Relaxed crystal structures

Ba4As2Se (I-42d), no spin, relaxed in r2SCAN:
{"group": "I-42d", "cell": {"a": 9.99, "c": 9.954}, "sites": [["Ba", "16e", 0.0694, 0.3184, 0.9379], ["As", "8d", 0.3714, 0.25, 0.125], ["Se", "4a", 0, 0, 0]]}

Ho4Sb3 (I-43d), relaxed in r2SCAN:
{"group": "I-43d", "cell": {"a": 9.114}, "sites": [["Ho", "16c", 0.0722, 0.0722, 0.0722], ["Sb", "12a", 0.375, 0, 0.25]]}

Ce4Sb3 (I-43d), relaxed in r2SCAN:
{"group": "I-43d", "cell": {"a": 9.633}, "sites": [["Ce", "16c", 0.0717, 0.0717, 0.0717], ["Sb", "12a", 0.375, 0, 0.25]]}
